Relaxed structures: Fm-3m Rh(111) on Pnma YAlO3(110)

8 cells of Rh(111) on 1 of YAlO3(110), with [10-1] along [001]; the film is strained by −2.4% and −3.7% in the plane and +1.8% along its normal. The learned potential PET-MAD placed the film on the substrate, for up to three pairs of terminations. DFT then relaxed up to 6 Å on each side of the interface, with the rest of the substrate held and the rest of the film rigid, and the same atoms of each slab alone.

The interface (Al18O54Rh48Y18), relaxed in r2SCAN+rVV10:
138
Lattice="5.168 0 0 0 9.0734 0 0 0 46.08" pbc="T T F"
O 2.146 6.541 6.91
O 4.183 4.306 7.147
Y 0.045 6.351 7.12
O 4.309 8.33 7.126
Al 2.788 7.779 8.003
Al 0.048 3.441 8.225
O 1.379 2.341 8.467
Y 0.005 0.426 8.792
Y 2.775 4.698 9.03
O 0.608 4.949 8.996
O 2.961 0.229 9.112
O 3.736 6.667 9.105
O 1.109 7.567 9.07
O 4.057 2.684 9.354
Al 2.515 1.803 10.033
Al 0.07 6.343 10.157
O 1.034 0.924 10.806
O 2.125 3.394 10.975
Y 2.522 8.016 10.982
O 4.142 5.136 11.172
O 1.532 6.013 11.251
O 4.735 7.771 11.292
Y 5.091 3.11 11.44
O 3.626 1.167 11.546
Al 2.582 4.793 12.205
Al 5.161 0.245 12.256
O 1.518 8.413 12.961
Y 0.061 6.433 13.111
O 0.429 1.8 13.245
O 3.65 3.608 13.333
O 1.066 4.398 13.338
O 3.013 6.207 13.426
Y 2.645 1.573 13.56
O 4.102 8.667 13.71
Al 0 3.227 14.412
Al 2.584 7.763 14.412
O 1.066 6.86 15.114
Y 2.523 4.88 15.264
O 2.155 0.247 15.398
O 4.102 2.055 15.485
O 1.518 2.846 15.491
O 4.739 4.654 15.578
Y 5.107 0.02 15.712
O 3.65 7.114 15.862
Al 2.584 1.674 16.564
Al 0 6.211 16.564
O 1.518 5.307 17.266
Y 0.061 3.328 17.416
O 3.65 0.502 17.638
O 1.066 1.293 17.643
O 0.429 7.768 17.55
O 3.013 3.101 17.731
Y 2.645 7.541 17.865
O 4.102 5.562 18.015
Al 0 0.121 18.717
Al 2.584 4.658 18.717
O 1.066 3.755 19.419
Y 2.523 1.775 19.569
O 2.155 6.215 19.703
O 4.102 8.023 19.79
O 1.518 8.814 19.796
O 4.739 1.548 19.883
Y 5.107 5.989 20.017
O 3.65 4.009 20.167
Al 0.011 3.102 20.878
Al 2.579 7.644 20.895
O 1.547 2.193 21.583
Y 0.063 0.251 21.734
O 0.431 4.671 21.816
O 3.633 6.441 21.932
O 1.03 7.298 21.946
Y 2.642 4.404 22.119
O 3.008 9.054 22.098
O 4.157 2.436 22.347
Al 5.144 6.092 22.954
Al 2.647 1.55 23.089
O 1.095 0.691 23.829
O 2.202 3.117 23.981
O 1.499 5.736 23.969
Y 2.473 7.787 24.008
O 4.12 4.814 24.093
O 4.652 7.517 24.177
Y 5.16 2.788 24.44
O 3.736 0.906 24.531
Al 2.469 4.604 25.023
Al 5.145 9.056 25.136
Y 0.037 6.067 25.861
O 1.225 8.044 25.924
O 1.025 4.064 25.998
O 3 5.918 26.107
Rh 0.012 1.388 27.697
Rh 1.315 3.654 28.047
Rh 1.335 8.221 28.04
Rh 2.666 5.942 28.125
Rh 2.626 1.383 28.158
Rh 3.934 3.64 28.21
Rh 3.927 8.229 28.179
Rh 0.058 5.922 28.439
Rh 1.322 2.157 30.287
Rh 2.615 4.424 30.335
Rh 0.049 8.978 30.325
Rh 3.922 2.146 30.368
Rh 1.365 6.715 30.423
Rh 3.916 6.715 30.448
Rh 2.619 8.968 30.36
Rh 0.037 4.395 30.457
Rh 1.331 0.655 32.564
Rh 3.918 0.666 32.584
Rh 0.039 2.909 32.596
Rh 2.617 2.92 32.578
Rh 1.336 5.188 32.598
Rh 3.914 5.19 32.607
Rh 0.045 7.474 32.612
Rh 2.628 7.475 32.607
Rh 0.044 1.421 34.818
Rh 2.628 1.421 34.818
Rh 1.335 3.689 34.818
Rh 3.92 3.689 34.818
Rh 0.044 5.958 34.818
Rh 2.628 5.958 34.818
Rh 1.335 8.226 34.818
Rh 3.92 8.226 34.818
Rh 1.333 2.175 37.017
Rh 3.917 2.175 37.017
Rh 0.041 4.444 37.017
Rh 2.624 4.444 37.017
Rh 1.333 6.712 37.017
Rh 3.917 6.712 37.017
Rh 0.041 8.98 37.017
Rh 2.624 8.98 37.017
Rh 1.335 0.671 39.208
Rh 3.919 0.671 39.208
Rh 0.043 2.939 39.208
Rh 2.627 2.939 39.208
Rh 1.335 5.207 39.208
Rh 3.919 5.207 39.208
Rh 0.043 7.476 39.208
Rh 2.627 7.476 39.208

The strained slab of Fm-3m Rh(111) alone (Rh48), relaxed in r2SCAN+rVV10:
48
Lattice="5.168 0 0 0 9.0734 0 0 0 25.6" pbc="T T F"
Rh 0.074 1.386 7.287
Rh 2.658 1.386 7.288
Rh 1.366 3.655 7.288
Rh 3.95 3.655 7.288
Rh 0.074 5.923 7.288
Rh 2.658 5.923 7.287
Rh 1.366 8.191 7.288
Rh 3.95 8.191 7.288
Rh 1.366 2.155 9.481
Rh 3.95 2.155 9.481
Rh 0.074 4.423 9.481
Rh 2.658 4.423 9.481
Rh 1.366 6.691 9.481
Rh 3.95 6.691 9.481
Rh 0.074 8.96 9.481
Rh 2.658 8.96 9.481
Rh 1.365 0.65 11.689
Rh 3.95 0.65 11.689
Rh 0.074 2.918 11.689
Rh 2.658 2.918 11.689
Rh 1.365 5.187 11.689
Rh 3.95 5.187 11.689
Rh 0.074 7.455 11.689
Rh 2.658 7.455 11.689
Rh 0.074 1.411 13.915
Rh 2.658 1.411 13.915
Rh 1.366 3.679 13.915
Rh 3.95 3.679 13.915
Rh 0.074 5.948 13.915
Rh 2.658 5.948 13.915
Rh 1.366 8.216 13.915
Rh 3.95 8.216 13.915
Rh 1.363 2.165 16.114
Rh 3.947 2.165 16.114
Rh 0.071 4.434 16.114
Rh 2.655 4.434 16.114
Rh 1.363 6.702 16.114
Rh 3.947 6.702 16.114
Rh 0.071 8.97 16.114
Rh 2.655 8.97 16.114
Rh 1.365 0.661 18.305
Rh 3.949 0.661 18.305
Rh 0.073 2.929 18.305
Rh 2.657 2.929 18.305
Rh 1.365 5.197 18.305
Rh 3.949 5.197 18.305
Rh 0.073 7.466 18.305
Rh 2.657 7.466 18.305

The interface (Al18O54Rh48Y18), relaxed in r2SCAN+rVV10:
138
Lattice="5.168 0 0 0 9.0734 0 0 0 46.08" pbc="T T F"
O 2.383 8.734 6.778
Y 2.731 1.771 6.992
O 4.943 1.735 7.167
O 3.487 3.882 7.4
Al 5.025 3.294 8.183
Al 2.568 7.864 8.227
O 1.556 2.393 8.792
Y 0.11 0.488 8.999
O 0.455 4.808 8.991
O 3.579 6.697 9.074
O 1.068 7.543 9.129
O 3.066 0.243 9.248
Y 2.64 4.615 9.281
O 4.135 2.613 9.631
Al 5.162 6.291 10.053
Al 2.603 1.785 10.299
O 1.098 0.877 10.95
Y 2.532 7.928 11.122
O 2.157 3.34 11.22
O 4.089 5.165 11.241
O 1.492 5.938 11.275
O 4.741 7.755 11.346
Y 5.124 3.164 11.55
O 3.651 1.126 11.707
Al 2.584 4.784 12.331
Al 5.166 0.235 12.366
O 1.518 8.413 13.066
Y 0.061 6.433 13.216
O 0.429 1.8 13.35
O 3.65 3.608 13.438
O 1.066 4.398 13.443
O 3.013 6.207 13.531
Y 2.645 1.573 13.665
O 4.102 8.667 13.815
Al 0 3.227 14.517
Al 2.584 7.763 14.517
O 1.066 6.86 15.219
Y 2.523 4.88 15.369
O 2.155 0.247 15.503
O 4.102 2.055 15.591
O 1.518 2.846 15.596
O 4.739 4.654 15.683
Y 5.107 0.02 15.817
O 3.65 7.114 15.967
Al 2.584 1.674 16.669
Al 0 6.211 16.669
O 1.518 5.307 17.371
Y 0.061 3.328 17.522
O 3.65 0.502 17.743
O 1.066 1.293 17.748
O 0.429 7.768 17.655
O 3.013 3.101 17.836
Y 2.645 7.541 17.97
O 4.102 5.562 18.12
Al 0 0.121 18.822
Al 2.584 4.658 18.822
O 1.066 3.755 19.524
Y 2.523 1.775 19.674
O 2.155 6.215 19.808
O 4.102 8.023 19.896
O 1.518 8.814 19.901
O 4.739 1.548 19.988
Y 5.107 5.989 20.122
O 3.65 4.009 20.273
Al 5.166 3.122 20.973
Al 2.591 7.635 20.97
O 1.503 2.223 21.672
Y 0.057 0.182 21.812
O 0.439 4.667 21.992
O 3.677 6.495 22.039
O 3.015 0.014 22.053
O 1.097 7.253 22.082
Y 2.648 4.488 22.294
O 4.066 2.503 22.414
Al 2.598 1.54 23.004
Al 0.037 6.103 23.249
O 1.152 0.669 23.77
Y 2.571 7.724 23.97
O 4.077 4.946 24.132
O 2.111 3.091 24.244
O 1.611 5.681 24.241
O 4.743 7.561 24.28
O 3.729 0.84 24.396
Y 5.043 2.95 24.395
Al 0.115 9.036 25.104
Al 2.727 4.723 25.321
O 1.645 8.387 25.922
Y 2.465 1.526 26.026
O 0.245 1.481 26.124
O 3.676 3.452 26.18
Rh 2.71 5.815 27.932
Rh 1.436 8.067 27.99
Rh 0.133 1.292 28.214
Rh 4.009 3.573 28.207
Rh 0.13 5.814 28.298
Rh 3.99 8.066 28.319
Rh 1.423 3.572 28.356
Rh 2.729 1.251 28.556
Rh 1.45 6.606 30.41
Rh 0.171 8.86 30.413
Rh 4.05 2.072 30.542
Rh 0.138 4.332 30.505
Rh 2.729 4.345 30.471
Rh 4.022 6.582 30.489
Rh 1.437 2.07 30.571
Rh 2.749 8.827 30.584
Rh 1.451 0.547 32.722
Rh 4.044 0.552 32.727
Rh 0.16 2.834 32.735
Rh 2.745 2.833 32.731
Rh 1.452 5.099 32.718
Rh 4.035 5.095 32.7
Rh 2.742 7.347 32.722
Rh 0.164 7.359 32.697
Rh 0.159 1.318 34.943
Rh 2.743 1.318 34.943
Rh 1.451 3.587 34.943
Rh 4.035 3.587 34.943
Rh 0.159 5.855 34.943
Rh 2.743 5.855 34.943
Rh 1.451 8.123 34.943
Rh 4.035 8.123 34.943
Rh 1.448 2.072 37.142
Rh 4.032 2.072 37.142
Rh 0.156 4.341 37.142
Rh 2.74 4.341 37.142
Rh 1.448 6.609 37.142
Rh 4.032 6.609 37.142
Rh 0.156 8.878 37.142
Rh 2.74 8.878 37.142
Rh 1.451 0.568 39.333
Rh 4.035 0.568 39.333
Rh 0.159 2.836 39.333
Rh 2.743 2.836 39.333
Rh 1.451 5.105 39.333
Rh 4.035 5.105 39.333
Rh 0.159 7.373 39.333
Rh 2.743 7.373 39.333
